Relaxed crystal structures

MnTi4GeO12 (Cmmm), relaxed in r2SCAN+U:
{"group": "Cmmm", "cell": {"a": 6.406, "b": 6.415, "c": 8.824}, "sites": [["Mn", "2a", 0, 0, 0], ["Ge", "2c", 0.5, 0, 0.5], ["Ti", "4k", 0, 0, 0.3334], ["Ti", "4l", 0, 0.5, 0.166], ["O", "4g", 0.2992, 0, 0], ["O", "8o", 0.3081, 0, 0.3383], ["O", "4j", 0, 0.2007, 0.5], ["O", "8n", 0, 0.1925, 0.1628]]}

MnTi4SnO12 (Cmmm), relaxed in r2SCAN+U:
{"group": "Cmmm", "cell": {"a": 6.479, "b": 6.505, "c": 8.999}, "sites": [["Mn", "2a", 0, 0, 0], ["Sn", "2c", 0.5, 0, 0.5], ["Ti", "4k", 0, 0, 0.3268], ["Ti", "4l", 0, 0.5, 0.1604], ["O", "4g", 0.2993, 0, 0], ["O", "8o", 0.3013, 0, 0.323], ["O", "4j", 0, 0.1878, 0.5], ["O", "8n", 0, 0.1925, 0.1597]]}

MnHfTi4O12 (Cmmm), relaxed in r2SCAN+U:
{"group": "Cmmm", "cell": {"a": 6.485, "b": 6.543, "c": 9.001}, "sites": [["Mn", "2a", 0, 0, 0], ["Hf", "2c", 0.5, 0, 0.5], ["Ti", "4k", 0, 0, 0.3261], ["Ti", "4l", 0, 0.5, 0.1603], ["O", "4g", 0.2993, 0, 0], ["O", "8o", 0.3011, 0, 0.3212], ["O", "4j", 0, 0.1866, 0.5], ["O", "8n", 0, 0.1925, 0.1597]]}

GaTi15O32 (Pm), relaxed in r2SCAN+U:
{"group": "Pm", "cell": {"a": 7.573, "b": 7.562, "c": 9.624, "beta": 90.02}, "sites": [["Ga", "1a", 0.9941, 0, 0.998], ["Ti", "1b", 0.4985, 0.5, 0.0014], ["Ti", "1b", 0.0008, 0.5, -0.0001], ["Ti", "1a", 0.5139, 0, 0.9982], ["Ti", "2c", 0.249, 0.2523, 0.502], ["Ti", "2c", 0.7514, 0.2506, 0.5009], ["Ti", "1a", 0.2466, 0, 0.2572], ["Ti", "1a", 0.7516, 0, 0.2512], ["Ti", "2c", 1, 0.248, 0.7525], ["Ti", "1b", 0.2497, 0.5, 0.2501], ["Ti", "1b", 0.7505, 0.5, 0.2499], ["Ti", "2c", 0.5005, 0.2502, 0.7487], ["O", "1a", 0.2502, 0, 0.0304], ["O", "1a", 0.75, 0, 0.044], ["O", "2c", 0.0065, 0.251, 0.9578], ["O", "1a", 0.0039, 0, 0.207], ["O", "1a", 0.9937, 0, 0.7903], ["O", "1b", 0.5003, 0.5, 0.2077], ["O", "1b", 0.5005, 0.5, 0.7949], ["O", "1b", -0.0003, 0.5, 0.2082], ["O", "1a", 0.5092, 0, 0.7914], ["O", "1b", 0.0006, 0.5, 0.7947], ["O", "1a", 0.4971, 0, 0.2031], ["O", "1a", 0.2494, 0, 0.4568], ["O", "1a", 0.7505, 0, 0.4571], ["O", "2c", 0.0003, 0.2492, 0.543], ["O", "1b", 0.2496, 0.5, 0.4588], ["O", "1b", 0.7505, 0.5, 0.4567], ["O", "2c", 0.5001, 0.2496, 0.5436], ["O", "1b", 0.2508, 0.5, 0.0457], ["O", "1b", 0.7488, 0.5, 0.0428], ["O", "2c", 0.4919, 0.249, 0.958], ["O", "2c", 0.2507, 0.2492, 0.7067], ["O", "2c", 0.75, 0.255, 0.7068], ["O", "2c", 0.2518, 0.2508, 0.2939], ["O", "2c", 0.749, 0.2497, 0.2936]]}

MnTi6SnO16 (Cmm2), relaxed in r2SCAN+U:
{"group": "Cmm2", "cell": {"a": 6.486, "b": 6.504, "c": 11.961}, "sites": [["Mn", "2a", 0, 0, -0.001], ["Ti", "2a", 0, 0, 0.2439], ["Ti", "2a", 0, 0, 0.5033], ["Ti", "2a", 0, 0, 0.7535], ["Ti", "2b", 0, 0.5, 0.1191], ["Sn", "2b", 0, 0.5, 0.3754], ["Ti", "2b", 0, 0.5, 0.6312], ["Ti", "2b", 0, 0.5, 0.877], ["O", "4d", 0.2993, 0, 0.9989], ["O", "4d", 0.3015, 0, 0.242], ["O", "4d", 0.3002, 0, 0.5082], ["O", "4d", 0.3056, 0, 0.754], ["O", "4e", 0, 0.1925, 0.119], ["O", "4e", 0, 0.1878, 0.3746], ["O", "4e", 0, 0.1953, 0.6298], ["O", "4e", 0, 0.1925, 0.8791]]}

MnAlTi5TaO16 (Cmm2), relaxed in r2SCAN+U:
{"group": "Cmm2", "cell": {"a": 6.458, "b": 6.468, "c": 11.828}, "sites": [["Mn", "2a", 0, 0, 0.0015], ["Ti", "2a", 0, 0, 0.2484], ["Ti", "2a", 0, 0, 0.4899], ["Ti", "2a", 0, 0, 0.7551], ["Ti", "2b", 0, 0.5, 0.1333], ["Al", "2b", 0, 0.5, 0.3724], ["Ta", "2b", 0, 0.5, 0.6223], ["Ti", "2b", 0, 0.5, 0.8853], ["O", "4d", 0.2986, 0, 0.0004], ["O", "4d", 0.3067, 0, 0.252], ["O", "4d", 0.3054, 0, 0.4956], ["O", "4d", 0.3034, 0, 0.7519], ["O", "4e", 0, 0.1927, 0.1215], ["O", "4e", 0, 0.1987, 0.3739], ["O", "4e", 0, 0.1943, 0.6264], ["O", "4e", 0, 0.193, 0.8792]]}

MnAlTi5TaO16 (P2), relaxed in r2SCAN+U:
{"group": "P2", "cell": {"a": 9.038, "b": 5.464, "c": 4.904, "beta": 90.28}, "sites": [["Al", "1a", 0, 0.1633, 0], ["Ta", "1b", 0, 0.8297, 0.5], ["Mn", "1c", 0.5, 0.1446, 0], ["Ti", "1d", 0.5, 0.8313, 0.5], ["Ti", "2e", 0.2527, 0.6461, 0.0121], ["Ti", "2e", 0.2514, 0.3169, 0.5011], ["O", "2e", 0.1343, 0.3827, 0.1709], ["O", "2e", 0.1121, 0.121, 0.6777], ["O", "2e", 0.1399, 0.6148, 0.6701], ["O", "2e", 0.1151, 0.8892, 0.1672], ["O", "2e", 0.388, 0.1157, 0.3235], ["O", "2e", 0.3641, 0.6145, 0.3375], ["O", "2e", 0.3868, 0.888, 0.8328], ["O", "2e", 0.3691, 0.3782, 0.8351]]}
